Relaxed surfaces of Pb3S4Na2 (R-3m)

Miller indices refer to the conventional cell with roughly a = 4.3 Å, c = 42.1 Å. A slab's termination, or an adsorbate's site, needn't be the most stable one. Unless it was free, the lattice is the bulk crystal's, which may come from another functional.

A (1 0 -1 10) slab (8 Na, 12 Pb and 16 S atoms), relaxed in r2SCAN+rVV10:
36
Lattice="4.3282 0 0 0 18.7551 0 0 0 24.356" pbc="T T F"
Na 2.164 5.108 7.076
S 0 3.595 7.299
Pb 2.164 1.574 7.612
Na 2.164 8.724 8.064
S 0 18.339 8.111
Pb 2.164 16.344 8.281
S 0 10.153 8.639
Pb 2.164 12.254 8.684
S 0 14.32 8.652
S 2.164 6.329 9.462
Pb 0 4.298 9.917
S 2.164 2.099 10.263
Na 0 7.807 10.316
Pb 0 0.133 10.761
S 2.164 16.708 10.961
Na 0 10.949 11.15
Pb 0 14.748 11.302
S 2.164 12.501 11.435
S 0 8.751 12.921
Pb 2.164 6.504 13.054
Na 2.164 10.303 13.206
S 0 4.544 13.394
Pb 2.164 2.364 13.595
Na 2.164 13.445 14.04
S 0 0.399 14.093
Pb 2.164 16.955 14.439
S 0 14.923 14.894
S 2.164 6.932 15.704
Pb 0 8.998 15.672
S 2.164 11.099 15.717
Pb 0 4.908 16.075
S 2.164 2.914 16.245
Na 0 12.529 16.292
Pb 0 0.923 16.744
S 2.164 17.657 17.057
Na 0 16.144 17.28

A (1 0 -1 10) slab (16 Na, 24 Pb and 32 S atoms), relaxed in r2SCAN+rVV10:
72
Lattice="8.6564 0 0 0 18.7551 0 0 0 26.0018" pbc="T T F"
Na 0 11.023 7.436
Na 4.328 10.603 7.536
Pb 0 18.567 7.668
S 1.949 16.749 7.786
S 6.708 16.749 7.786
S 2.304 12.337 7.944
S 6.352 12.337 7.944
Pb 4.328 14.25 7.891
Pb 0 14.786 7.984
S 0 8.627 9.358
S 4.328 8.673 9.674
Na 2.131 10.259 9.783
Na 6.526 10.259 9.783
Pb 2.053 6.691 9.926
Pb 6.603 6.691 9.926
S 4.328 4.496 10.109
S 0 4.608 10.171
S 0 0.316 10.378
Na 2.11 13.309 10.439
Na 6.547 13.309 10.439
Pb 2.284 2.622 10.463
Pb 6.373 2.622 10.463
Pb 2.193 17.14 10.504
Pb 6.464 17.14 10.504
S 4.328 0.518 10.629
S 4.328 14.825 10.64
S 0 14.933 10.81
S 2.154 11.239 12.291
S 6.502 11.239 12.291
Pb 4.328 9.259 12.459
Pb 0 9.292 12.57
S 2.135 7.065 12.733
S 6.521 7.065 12.733
Na 4.328 12.775 12.701
Na 0 12.821 12.856
Pb 0 4.944 12.995
Pb 4.328 5.044 13.007
Na 4.328 15.922 13.145
S 2.193 2.923 13.269
S 6.463 2.923 13.269
Na 0 15.968 13.301
Pb 4.328 0.696 13.431
Pb 0 0.73 13.543
S 2.174 17.505 13.711
S 6.483 17.505 13.711
S 4.328 13.81 15.192
S 0 9.47 15.373
S 0 13.918 15.362
Pb 2.045 7.367 15.539
Pb 6.612 7.367 15.539
Pb 2.135 11.604 15.498
Pb 6.521 11.604 15.498
S 4.328 9.673 15.623
Na 2.219 15.434 15.563
Na 6.438 15.434 15.563
S 4.328 5.381 15.831
S 0 5.492 15.893
Pb 2.275 3.298 16.075
Pb 6.381 3.298 16.075
Na 2.197 18.484 16.219
Na 6.459 18.484 16.219
S 0 1.316 16.327
S 4.328 1.361 16.643
Pb 4.328 13.957 18.017
Pb 0 14.493 18.111
S 2.024 16.406 18.058
S 6.632 16.406 18.058
S 2.38 11.995 18.216
S 6.277 11.995 18.216
Pb 4.328 10.176 18.334
Na 0 18.14 18.466
Na 4.328 17.72 18.566

A (0001) slab (2 Na, 3 Pb and 4 S atoms), relaxed in r2SCAN+rVV10:
9
Lattice="4.3282 0 0 -2.1641 3.7483 0 0 0 26.8789" pbc="T T F"
Na 0 0 7.48
S 0 2.499 8.396
Pb 2.164 1.249 10.12
S 0 0 11.789
Pb 0 2.499 13.439
S 2.164 1.249 15.09
Pb 0 0 16.758
S 0 2.499 18.483
Na 2.164 1.249 19.399

A (10-17) slab (8 Na, 12 Pb and 16 S atoms), relaxed in r2SCAN+rVV10 with the first 16 atoms held:
36
Lattice="4.3282 0 0 -2.1641 16.4966 0 0 0 26.4362" pbc="T T F"
S 0 10.22 11.133
Pb 2.164 12.344 11.279
S 0 14.419 11.455
Pb 0 0 11.629
S 2.164 2.078 11.803
Pb 0 4.153 11.979
S 2.164 6.277 12.125
Na 0 7.762 12.67
Na 0 10.722 13.766
S 2.164 12.207 14.311
Pb 0 14.331 14.457
S 2.164 16.406 14.633
Pb 2.164 1.987 14.807
S 0 4.065 14.982
Pb 2.164 6.14 15.158
S 0 8.264 15.303
Na 0.001 6.749 7.358
S 2.166 8.238 8.009
Pb 0.001 10.374 8.313
S 2.164 12.476 8.481
Pb 0 14.563 8.677
S 0 0.12 8.867
Pb 2.163 2.217 9.009
S -0.001 4.282 9.041
Na 2.164 5.812 9.488
Na 2.164 8.679 10.617
Na 2.164 9.804 15.819
Na 2.164 12.672 16.948
S 0.001 14.202 17.396
Pb 2.165 16.267 17.427
S 2.164 1.867 17.569
Pb 0 3.921 17.76
S 2.164 6.008 17.955
Pb -0.001 8.11 18.123
S 2.162 10.246 18.427
Na -0.001 11.735 19.078

A (10-14) slab (6 Na, 9 Pb and 12 S atoms), relaxed in r2SCAN+rVV10 with the first 11 atoms held:
27
Lattice="4.3282 0 0 0 14.8533 0 0 0 25.284" pbc="T T F"
S 0 10.089 10.814
S 2.164 6.025 10.94
Pb 2.164 12.133 11.411
Na 0 7.36 11.79
S 0 14.122 12.027
Pb 2.164 1.261 12.642
S 0 3.254 13.257
Na 0 10.016 13.494
Pb 2.164 5.243 13.873
S 2.164 11.35 14.344
S 0 7.287 14.47
Na 2.164 3.399 7.379
S 0 4.997 7.621
Na 2.164 6.525 8.264
Pb 0 10.926 8.336
S 2.164 12.635 8.522
Pb 0 0.085 9.408
S 2.164 1.867 9.718
Pb 0 4.23 10.225
Pb 0 13.146 15.059
S 2.164 0.655 15.566
Pb 0 2.438 15.876
S 2.164 4.74 16.762
Pb 0 6.449 16.948
Na 2.164 10.851 17.02
S 0 12.378 17.663
Na 2.164 13.977 17.905

A (10-14) slab (12 Na, 18 Pb and 24 S atoms), relaxed in r2SCAN+rVV10 with the first 20 atoms held:
54
Lattice="8.6564 0 0 0 14.8533 0 0 0 25.4093" pbc="T T F"
Pb 2.164 1.261 10.94
Pb 6.492 1.261 10.94
S 0 3.254 11.555
S 4.328 3.254 11.555
Na 0 10.016 11.792
Na 4.328 10.016 11.792
Pb 2.164 5.243 12.171
Pb 6.492 5.243 12.171
S 2.164 11.35 12.642
S 6.492 11.35 12.642
S 0 7.287 12.767
S 4.328 7.287 12.767
Pb 0 13.394 13.239
Pb 4.328 13.394 13.239
Na 2.164 8.621 13.617
Na 6.492 8.621 13.617
S 2.164 0.53 13.855
S 6.492 0.53 13.855
Pb 0 2.522 14.47
Pb 4.328 2.522 14.47
Pb 8.605 0.302 7.781
Na 6.391 8.67 8.004
S 1.923 1.982 8.234
S 6.641 2.036 8.282
Na 2.097 8.754 8.297
Pb 8.641 3.954 8.806
Pb 4.329 4.124 8.859
S 6.324 6.037 9.033
S 8.484 9.958 9.148
S 4.32 10.095 9.145
S 2.222 6.078 9.399
Pb 6.516 11.909 9.834
Pb 2.316 12.139 9.924
Na 8.507 7.277 10.034
Na 4.373 7.462 10.1
S 8.651 14.124 10.34
S 4.267 14.048 10.535
S 6.553 4.589 14.874
S 2.169 4.513 15.069
Na 6.447 11.175 15.309
Na 2.314 11.36 15.376
Pb 8.504 6.498 15.485
Pb 4.304 6.728 15.575
S 8.599 12.559 16.011
S 6.5 8.542 16.264
S 2.337 8.679 16.261
S 4.496 12.6 16.376
Pb 6.491 14.513 16.55
Pb 2.179 14.683 16.604
S 4.18 1.748 17.127
Na 0.068 9.883 17.113
S 0.241 1.801 17.175
Na 4.429 9.967 17.406
Pb 2.215 3.482 17.629

A (0001) slab (4 Na, 6 Pb and 8 S atoms), relaxed in r2SCAN+rVV10 with the first 10 atoms held:
18
Lattice="4.3282 0 0 -2.1641 3.7483 0 0 0 40.8662" pbc="T T F"
Pb 0 2.499 13.439
S 2.164 1.249 15.109
Pb 0 0 16.775
S 0 2.499 18.499
Na 2.164 1.249 19.469
Na 0 2.499 21.397
S 2.164 1.249 22.368
Pb 0 0 24.091
S 0 2.499 25.757
Pb 2.164 1.249 27.427
Na 0 0 7.48
S 0 2.499 8.396
Pb 2.164 1.249 10.12
S 0 0 11.789
S 0 0 29.077
Pb 0 2.499 30.746
S 2.164 1.249 32.47
Na 0 0 33.386
